Relaxed structures: P-3m1 CaMg2Sb2(0001) on P-4m2 Ga2AsP(100) [zincblende (110)]

5 cells of CaMg2Sb2(0001) on 4 of Ga2AsP(100), with [1-100] along [010]; the film is strained by −2.9% and −4.4% in the plane and +2.3% along its normal. The learned potential PET-MAD placed the film on the substrate, for up to three pairs of terminations. DFT then relaxed up to 6 Å on each side of the interface, with the rest of the substrate held and the rest of the film rigid, and the same atoms of each slab alone.

The interface (24 As, 15 Ca, 48 Ga, 30 Mg, 24 P and 30 Sb atoms), relaxed in r2SCAN+rVV10:
171
Lattice="-7.8245 0 0 -3.9122 -11.1223 0 0 0 60.48" pbc="T T F"
As -7.824 -10.952 7.791
As -3.912 -10.952 7.791
As -7.824 -5.391 7.791
As -3.912 -5.391 7.791
Ga -9.781 -6.575 8.526
Ga -5.869 -6.575 8.526
Ga -5.869 -1.014 8.526
Ga -1.956 -1.014 8.526
Ga -7.818 -9.688 9.913
Ga -3.906 -9.688 9.913
Ga -7.818 -4.126 9.913
Ga -3.906 -4.126 9.913
P -9.775 -8.339 10.06
P -5.863 -8.339 10.06
P -5.863 -2.777 10.06
P -1.951 -2.777 10.06
As -7.821 -11.084 11.952
As -3.908 -11.084 11.952
Ga -9.776 -6.972 12.01
Ga -5.864 -6.972 12.01
As -7.821 -5.523 11.952
As -3.908 -5.523 11.952
Ga -5.864 -1.411 12.01
Ga -1.952 -1.411 12.01
Ga -7.824 -9.683 13.938
Ga -3.912 -9.683 13.938
P -9.781 -8.342 13.938
P -5.868 -8.342 13.938
Ga -7.824 -4.122 13.938
Ga -3.912 -4.122 13.938
P -5.868 -2.781 13.938
P -1.956 -2.781 13.938
Ga -9.781 -7 15.894
Ga -5.868 -7 15.894
As -7.824 -5.561 15.894
As -3.912 -5.561 15.894
Ga -5.868 -1.439 15.894
Ga -1.956 -1.439 15.894
As -3.912 0 15.894
As 0 0 15.894
Ga -7.824 -9.683 17.85
Ga -3.912 -9.683 17.85
P -9.781 -8.342 17.85
P -5.868 -8.342 17.85
Ga -7.824 -4.122 17.85
Ga -3.912 -4.122 17.85
P -5.868 -2.781 17.85
P -1.956 -2.781 17.85
Ga -9.781 -7 19.806
Ga -5.868 -7 19.806
As -7.824 -5.561 19.806
As -3.912 -5.561 19.806
Ga -5.868 -1.439 19.806
Ga -1.956 -1.439 19.806
As -3.912 0 19.806
As 0 0 19.806
Ga -7.824 -9.683 21.762
Ga -3.912 -9.683 21.762
P -9.781 -8.342 21.762
P -5.868 -8.342 21.762
Ga -7.824 -4.122 21.762
Ga -3.912 -4.122 21.762
P -5.868 -2.781 21.762
P -1.956 -2.781 21.762
Ga -9.781 -7 23.718
Ga -5.868 -7 23.718
As -7.824 -5.561 23.718
As -3.912 -5.561 23.718
Ga -5.868 -1.439 23.718
Ga -1.956 -1.439 23.718
As -3.912 0 23.718
As 0 0 23.718
P -9.787 -8.371 25.643
P -5.864 -8.353 25.638
Ga -7.824 -4.098 25.641
P -1.967 -2.801 25.64
Ga -7.816 -9.7 25.708
Ga -3.922 -9.712 25.73
Ga -3.927 -4.144 25.722
P -5.87 -2.77 25.654
Ga -9.808 -7.024 27.569
Ga -5.87 -7.017 27.57
As -7.844 -5.607 27.556
Ga -1.928 -1.462 27.565
Ga -5.889 -1.376 27.565
As -3.913 -5.568 27.722
As -3.883 -0.032 27.683
As -3.943 -11.091 27.773
Ga -7.813 -3.876 29.167
P -9.761 -8.315 29.482
P -5.968 -8.229 29.527
P -5.859 -2.728 29.466
P -1.942 -2.681 29.63
Ga -7.847 -9.707 29.657
Ga -3.97 -9.427 29.707
Ga -3.927 -4.061 29.687
Mg -1.499 -0.675 31.411
Mg -5.55 -6.921 31.663
Mg -9.461 -8.529 31.934
Mg -9.242 -4.272 31.948
Mg -5.629 -2.081 31.852
Sb -7.953 -10.943 32.213
Sb -4.152 -4.536 32.411
Sb -4.211 -9.26 32.571
Sb -7.984 -6.508 32.902
Sb -7.992 -2.202 33.201
Ca -6.724 -8.907 34.538
Ca -2.798 -6.625 34.6
Ca -2.83 -2.172 34.632
Ca -10.58 -11.052 34.672
Ca -6.651 -4.45 34.711
Sb -5.401 -11.081 36.515
Sb -9.295 -8.857 36.49
Sb -5.374 -6.67 36.493
Sb -9.318 -4.419 36.526
Sb -5.372 -2.187 36.512
Mg -7.981 -11.091 37.5
Mg -4.068 -8.867 37.5
Mg -7.981 -6.643 37.5
Mg -4.068 -4.418 37.5
Mg -7.981 -2.194 37.5
Mg -5.393 -11.092 39.438
Mg -9.306 -8.868 39.438
Mg -5.393 -6.644 39.438
Mg -9.306 -4.419 39.438
Mg -5.393 -2.195 39.438
Sb -7.99 -11.092 40.428
Sb -4.078 -8.868 40.428
Sb -7.99 -6.644 40.428
Sb -4.078 -4.419 40.428
Sb -7.99 -2.195 40.428
Ca -10.599 -11.093 42.324
Ca -6.687 -8.868 42.324
Ca -2.775 -6.644 42.324
Ca -6.687 -4.419 42.324
Ca -2.775 -2.195 42.324
Sb -5.384 -11.091 44.219
Sb -9.296 -8.867 44.219
Sb -5.384 -6.643 44.219
Sb -9.296 -4.418 44.219
Sb -5.384 -2.194 44.219
Mg -7.981 -11.091 45.21
Mg -4.068 -8.867 45.21
Mg -7.981 -6.643 45.21
Mg -4.068 -4.418 45.21
Mg -7.981 -2.194 45.21
Mg -5.393 -11.092 47.147
Mg -9.306 -8.868 47.147
Mg -5.393 -6.644 47.147
Mg -9.306 -4.419 47.147
Mg -5.393 -2.195 47.147
Sb -7.99 -11.092 48.138
Sb -4.078 -8.868 48.138
Sb -7.99 -6.644 48.138
Sb -4.078 -4.419 48.138
Sb -7.99 -2.195 48.138
Ca -10.59 -11.094 50.015
Ca -6.677 -8.87 50.015
Ca -2.765 -6.645 50.015
Ca -6.677 -4.421 50.015
Ca -2.765 -2.196 50.015
Sb -5.378 -11.094 51.99
Sb -9.29 -8.87 51.99
Sb -5.378 -6.645 51.99
Sb -9.29 -4.421 51.99
Sb -5.378 -2.196 51.99
Mg -7.973 -11.092 52.731
Mg -4.061 -8.868 52.731
Mg -7.973 -6.643 52.731
Mg -4.061 -4.419 52.731
Mg -7.973 -2.194 52.731

The strained slab of P-3m1 CaMg2Sb2(0001) alone (15 Ca, 30 Mg and 30 Sb atoms), relaxed in r2SCAN+rVV10:
75
Lattice="-7.8245 0 0 -3.9122 -11.1223 0 0 0 34.56" pbc="T T F"
Mg -5.415 -11.093 6.876
Mg -9.328 -8.868 6.876
Mg -5.415 -6.644 6.876
Mg -9.328 -4.419 6.876
Mg -5.415 -2.195 6.876
Sb -8.007 -11.094 7.618
Sb -4.095 -8.869 7.618
Sb -8.007 -6.645 7.618
Sb -4.095 -4.42 7.618
Sb -8.007 -2.196 7.618
Ca -10.614 -11.097 9.59
Ca -6.702 -8.872 9.59
Ca -2.79 -6.648 9.59
Ca -6.702 -4.423 9.59
Ca -2.79 -2.199 9.59
Sb -5.394 -11.096 11.469
Sb -9.306 -8.872 11.469
Sb -5.394 -6.647 11.469
Sb -9.306 -4.423 11.469
Sb -5.393 -2.199 11.469
Mg -7.987 -11.097 12.453
Mg -4.075 -8.872 12.453
Mg -7.987 -6.648 12.453
Mg -4.075 -4.423 12.453
Mg -7.987 -2.199 12.453
Mg -5.399 -11.098 14.391
Mg -9.312 -8.873 14.391
Mg -5.399 -6.649 14.391
Mg -9.312 -4.424 14.391
Mg -5.399 -2.2 14.391
Sb -7.996 -11.098 15.382
Sb -4.084 -8.873 15.382
Sb -7.996 -6.649 15.382
Sb -4.084 -4.424 15.382
Sb -7.996 -2.2 15.382
Ca -10.606 -11.098 17.277
Ca -6.693 -8.873 17.277
Ca -2.781 -6.649 17.277
Ca -6.693 -4.425 17.277
Ca -2.781 -2.2 17.277
Sb -5.391 -11.097 19.172
Sb -9.303 -8.872 19.172
Sb -5.391 -6.648 19.172
Sb -9.303 -4.423 19.172
Sb -5.391 -2.199 19.172
Mg -7.987 -11.097 20.163
Mg -4.075 -8.872 20.163
Mg -7.987 -6.648 20.163
Mg -4.075 -4.423 20.163
Mg -7.987 -2.199 20.163
Mg -5.399 -11.098 22.101
Mg -9.312 -8.873 22.101
Mg -5.399 -6.649 22.101
Mg -9.312 -4.424 22.101
Mg -5.399 -2.2 22.101
Sb -7.996 -11.098 23.091
Sb -4.084 -8.873 23.091
Sb -7.996 -6.649 23.091
Sb -4.084 -4.424 23.091
Sb -7.996 -2.2 23.091
Ca -10.596 -11.1 24.968
Ca -6.684 -8.875 24.968
Ca -2.771 -6.651 24.968
Ca -6.684 -4.426 24.968
Ca -2.771 -2.202 24.968
Sb -5.384 -11.099 26.943
Sb -9.297 -8.875 26.943
Sb -5.384 -6.65 26.943
Sb -9.297 -4.426 26.943
Sb -5.384 -2.201 26.943
Mg -7.979 -11.097 27.684
Mg -4.067 -8.873 27.684
Mg -7.979 -6.648 27.684
Mg -4.067 -4.424 27.684
Mg -7.979 -2.2 27.684

The interface (24 As, 15 Ca, 48 Ga, 30 Mg, 24 P and 30 Sb atoms), relaxed in r2SCAN+rVV10:
171
Lattice="-7.8245 0 0 -3.9122 -11.1223 0 0 0 60.48" pbc="T T F"
P -9.78 -8.175 7.721
P -5.868 -8.175 7.721
P -5.868 -2.614 7.721
P -1.956 -2.614 7.721
Ga -7.826 -9.314 8.262
Ga -3.914 -9.314 8.262
Ga -7.826 -3.753 8.262
Ga -3.914 -3.753 8.262
Ga -9.775 -7.006 9.788
Ga -5.863 -7.006 9.788
As -7.82 -5.57 9.832
As -3.907 -5.57 9.832
Ga -5.863 -1.445 9.788
Ga -1.951 -1.445 9.788
As -7.82 -0.009 9.832
As -3.908 -0.009 9.832
Ga -7.823 -9.679 11.803
Ga -3.91 -9.679 11.803
P -9.779 -8.326 11.789
P -5.867 -8.326 11.789
Ga -7.823 -4.118 11.803
Ga -3.91 -4.118 11.803
P -5.867 -2.765 11.789
P -1.955 -2.765 11.789
Ga -9.781 -7 13.75
Ga -5.868 -7 13.75
As -7.824 -5.561 13.75
As -3.912 -5.561 13.75
Ga -5.868 -1.439 13.75
Ga -1.956 -1.439 13.75
As -3.912 0 13.75
As 0 0 13.75
Ga -7.824 -9.683 15.706
Ga -3.912 -9.683 15.706
P -9.781 -8.342 15.706
P -5.868 -8.342 15.706
Ga -7.824 -4.122 15.706
Ga -3.912 -4.122 15.706
P -5.868 -2.781 15.706
P -1.956 -2.781 15.706
Ga -9.781 -7 17.662
Ga -5.868 -7 17.662
As -7.824 -5.561 17.662
As -3.912 -5.561 17.662
Ga -5.868 -1.439 17.662
Ga -1.956 -1.439 17.662
As -3.912 0 17.662
As 0 0 17.662
Ga -7.824 -9.683 19.618
Ga -3.912 -9.683 19.618
P -9.781 -8.342 19.618
P -5.868 -8.342 19.618
Ga -7.824 -4.122 19.618
Ga -3.912 -4.122 19.618
P -5.868 -2.781 19.618
P -1.956 -2.781 19.618
Ga -9.781 -7 21.574
Ga -5.868 -7 21.574
As -7.824 -5.561 21.574
As -3.912 -5.561 21.574
Ga -5.868 -1.439 21.574
Ga -1.956 -1.439 21.574
As -3.912 0 21.574
As 0 0 21.574
Ga -7.824 -9.683 23.53
Ga -3.912 -9.683 23.53
P -9.781 -8.342 23.53
P -5.868 -8.342 23.53
Ga -7.824 -4.122 23.53
Ga -3.912 -4.122 23.53
P -5.868 -2.781 23.53
P -1.956 -2.781 23.53
Ga -5.864 -6.976 25.445
Ga -5.879 -1.413 25.445
As -7.825 -11.118 25.492
As -3.922 -11.107 25.49
Ga -9.794 -7.019 25.525
As -7.839 -5.569 25.489
As -3.904 -5.547 25.487
Ga -1.952 -1.446 25.518
Ga -7.861 -9.659 27.442
P -5.879 -8.376 27.368
Ga -3.894 -4.094 27.441
P -5.883 -2.795 27.383
Ga -3.906 -9.708 27.483
P -9.804 -8.319 27.533
Ga -7.831 -4.151 27.462
P -1.932 -2.78 27.507
Ga -5.954 -6.68 28.922
Ga -5.876 -1.074 28.941
As -7.796 -11.03 29.427
As -3.98 -5.468 29.416
As -3.955 -11.022 29.535
Ga -9.818 -6.849 29.471
Ga -1.981 -1.438 29.496
As -7.858 -5.394 29.586
Mg -3.554 -9.487 31.695
Mg -7.285 -6.71 31.93
Mg -3.657 -4.709 31.855
Mg -7.547 -11.1 31.983
Mg -7.221 -2.543 31.982
Sb -2.142 -2.392 32.123
Sb -10.011 -7.093 32.369
Sb -6.037 -9 32.799
Sb -6.097 -0.304 33.074
Sb -6.039 -4.644 33.191
Ca -8.663 -9.088 34.662
Ca -4.723 -6.95 34.717
Ca -8.695 -4.688 34.693
Ca -0.901 -0.173 34.674
Ca -4.755 -2.418 34.815
Sb -3.443 -9.118 36.608
Sb -7.373 -6.889 36.601
Sb -3.433 -4.672 36.583
Sb -7.393 -2.44 36.609
Sb -3.444 -0.208 36.606
Mg -6.046 -9.114 37.589
Mg -9.958 -6.889 37.589
Mg -6.046 -4.665 37.589
Mg -2.134 -2.441 37.589
Mg -6.046 -0.216 37.589
Mg -3.459 -9.115 39.526
Mg -7.371 -6.891 39.526
Mg -3.459 -4.666 39.526
Mg -7.371 -2.442 39.526
Mg -3.459 -0.217 39.526
Sb -6.055 -9.115 40.517
Sb -9.967 -6.891 40.517
Sb -6.055 -4.666 40.517
Sb -2.143 -2.442 40.517
Sb -6.055 -0.217 40.517
Ca -8.665 -9.115 42.412
Ca -4.752 -6.891 42.412
Ca -8.665 -4.666 42.412
Ca -4.752 -2.442 42.412
Ca -0.84 -0.217 42.412
Sb -3.45 -9.114 44.307
Sb -7.362 -6.889 44.307
Sb -3.45 -4.665 44.307
Sb -7.362 -2.441 44.307
Sb -3.45 -0.216 44.307
Mg -6.046 -9.114 45.298
Mg -9.958 -6.889 45.298
Mg -6.046 -4.665 45.298
Mg -2.134 -2.441 45.298
Mg -6.046 -0.216 45.298
Mg -3.459 -9.115 47.236
Mg -7.371 -6.891 47.236
Mg -3.459 -4.666 47.236
Mg -7.371 -2.442 47.236
Mg -3.459 -0.217 47.236
Sb -6.055 -9.115 48.227
Sb -9.967 -6.891 48.227
Sb -6.055 -4.666 48.227
Sb -2.143 -2.442 48.227
Sb -6.055 -0.217 48.227
Ca -8.655 -9.117 50.103
Ca -4.743 -6.892 50.103
Ca -8.655 -4.668 50.103
Ca -4.743 -2.443 50.103
Ca -0.83 -0.219 50.103
Sb -3.443 -9.117 52.078
Sb -7.356 -6.892 52.078
Sb -3.443 -4.668 52.078
Sb -7.356 -2.443 52.078
Sb -3.443 -0.219 52.078
Mg -6.038 -9.115 52.819
Mg -9.95 -6.89 52.819
Mg -6.038 -4.666 52.819
Mg -2.126 -2.441 52.819
Mg -6.038 -0.217 52.819
